Relaxed surfaces of Cu2ZnSiS2Se2 (Pmn21)

Miller indices refer to the conventional cell with roughly a = 7.6 Å, b = 6.5 Å, c = 6.3 Å. A slab's termination, or an adsorbate's site, needn't be the most stable one. Unless it was free, the lattice is the bulk crystal's, which may come from another functional.

A (110) slab (12 Cu, 12 S, 12 Se, 6 Si and 6 Zn atoms), relaxed in r2SCAN:
48
Lattice="6.3125 0 0 0 9.9658 0 0 0 28.0974" pbc="T T F"
Se 0.855 2.29 6.949
S 4.017 9.718 7.606
Zn 3.032 1.796 7.792
Cu 6.112 0.41 7.869
S 0.784 5.605 8.322
Se 4.19 3.758 8.48
Si 0.183 3.629 8.692
Cu 2.863 5.648 8.973
Se 1.022 9.105 9.447
Si 3.321 9.155 9.551
Cu 0.005 6.959 9.946
S 4.063 7.182 10.001
Cu 3.12 2.991 10.535
S 0.839 2.913 10.64
Zn 0.142 0.674 11.126
Se 3.987 0.746 11.091
Zn 3.318 6.442 12.134
Se 0.864 6.494 12.156
Cu 6.258 4.233 12.277
S 3.996 4.179 12.378
Cu 3.109 0.147 13.255
S 0.85 9.959 13.307
Si 0.146 7.963 13.745
Se 4.169 8.013 13.767
Se 1.013 3.53 14.33
Si 3.303 3.579 14.352
Cu 6.265 1.43 14.842
S 4.006 1.583 14.791
S 0.84 7.363 15.719
Cu 3.102 7.309 15.82
Se 4.02 5.048 15.941
Zn 0.162 5.1 15.963
Se 0.831 0.83 17.006
Zn 3.299 0.902 16.972
S 3.995 8.629 17.457
Cu 6.276 8.552 17.563
S 0.907 4.36 18.097
Cu 3.161 4.583 18.151
Si 0.165 2.388 18.547
Se 4.179 2.437 18.65
Cu 6.02 5.894 19.124
Si 3.34 7.913 19.405
Se 1.033 7.784 19.617
S 3.94 5.937 19.775
Cu 2.956 1.167 20.229
Zn 6.188 9.746 20.305
S 0.861 1.824 20.491
Se 4.012 9.252 21.149

A (010) slab (8 Cu, 8 S, 8 Se, 4 Si and 4 Zn atoms), relaxed in r2SCAN:
32
Lattice="6.3125 0 0 0 7.4657 0 0 0 25.3002" pbc="T T F"
S 3.94 1.751 7.038
S 3.94 5.714 7.038
Cu 6.014 1.89 7.675
Cu 6.014 5.576 7.675
Se 1.027 0 8.08
Si 3.339 0 8.132
Zn 3.435 3.733 8.229
Se 0.928 3.733 8.405
Se 4.002 0 10.329
Zn 0.15 0 10.372
Si 0.149 3.733 10.559
Se 4.175 3.733 10.553
Cu 3.11 1.85 11.613
S 0.851 1.962 11.583
S 0.851 5.504 11.583
Cu 3.11 5.616 11.613
S 4.007 1.771 13.717
Cu 6.266 1.883 13.687
Cu 6.266 5.583 13.687
S 4.007 5.695 13.717
Se 1.019 0 14.747
Si 3.305 0 14.741
Zn 3.307 3.733 14.928
Se 0.846 3.733 14.971
Se 4.084 0 16.895
Zn 0.279 0 17.071
Si 0.183 3.733 17.168
Se 4.183 3.733 17.22
Cu 2.857 1.843 17.626
Cu 2.857 5.623 17.626
S 0.784 1.982 18.262
S 0.784 5.484 18.262

A (230) slab (24 Cu, 24 S, 24 Se, 12 Si and 12 Zn atoms), relaxed in r2SCAN:
96
Lattice="6.3125 0 0 0 25.999 0 0 0 25.6618" pbc="T T F"
Se 0.846 2.805 7.146
Se 4.234 19.975 7.062
S 0.932 21.958 7.103
S 4.005 0.227 7.271
Cu 6.112 0.776 7.688
Cu 3.008 21.811 7.781
Zn 3.038 2.202 7.866
Si 6.164 20.44 8.031
Se 3.83 16.528 8.558
Se 4.188 3.983 8.946
Cu 0.035 22.89 8.943
S 0.793 5.836 9.039
S 0.959 18.849 8.952
Cu 3.238 18.798 8.951
Se 1.005 25.206 8.973
Si 0.187 3.827 9.095
S 4.039 10.135 9.133
Se 0.898 12.738 9.057
S 4.068 23.26 9.102
Si 3.313 25.283 9.062
Zn 5.917 16.932 9.413
Cu 6.136 10.711 9.53
Cu 2.873 5.801 9.692
Zn 3.114 12.128 9.758
Cu 6.294 20.064 10.613
Cu 3.123 2.845 10.827
Cu 0.01 6.934 10.844
Se 1.047 9.129 10.789
Cu 3.15 16.061 10.762
Zn 0.132 0.467 10.899
Se 3.968 0.517 10.879
S 0.836 2.76 10.882
Si 3.346 9.167 10.918
S 4.001 19.906 10.887
S 4.073 7.132 10.971
Si 0.167 13.667 11.018
Se 4.193 13.802 11.048
S 0.866 15.708 11.005
Zn 3.361 22.166 11.075
Se 0.903 22.259 11.129
Se 1 18.985 12.646
Zn 0.183 10.354 12.714
S 3.976 16.929 12.725
Si 3.295 18.966 12.698
S 4.023 3.699 12.839
Cu 6.297 3.747 12.804
Se 4.031 10.331 12.762
S 0.867 12.653 12.823
Cu 6.244 16.826 12.761
Se 0.875 6.02 12.9
Zn 3.339 5.998 12.948
Cu 3.141 12.605 12.858
S 0.819 25.422 12.937
Cu 3.088 25.525 12.901
Si 0.139 23.385 12.964
Se 4.156 23.366 13.015
Se 4.059 20.092 14.533
Se 1.037 2.55 14.613
Si 3.324 2.685 14.644
Zn 0.205 20.185 14.587
S 4.022 0.644 14.657
Si 0.19 7.185 14.744
S 0.916 9.22 14.69
Cu 3.167 9.417 14.817
Cu 6.279 13.506 14.834
S 3.992 13.592 14.78
Se 0.812 15.835 14.783
Zn 3.288 15.885 14.763
S 0.845 22.445 14.775
Cu 6.306 0.29 14.9
Se 4.203 7.223 14.873
Cu 3.137 22.287 15.049
Zn 6.27 4.223 15.904
Cu 6.029 10.551 15.97
Cu 2.979 5.641 16.132
Zn 2.761 25.419 16.249
S 0.883 6.217 16.528
Se 4.054 3.614 16.605
S 3.949 10.516 16.623
Si 3.343 12.524 16.567
Si 0.157 17.068 16.6
S 0.912 19.091 16.559
Se 1.031 12.369 16.716
Se 4.161 17.145 16.689
Cu 3.191 19.461 16.719
S 4.115 23.502 16.709
Cu 0.082 23.553 16.711
Se 0.674 25.823 17.104
Si 3.008 21.911 17.63
Zn 6.195 14.15 17.796
Cu 6.165 20.54 17.881
Cu 2.956 15.576 17.974
S 0.849 16.125 18.39
Se 4.002 13.546 18.516
S 4.089 20.393 18.559
Se 1.078 22.375 18.6
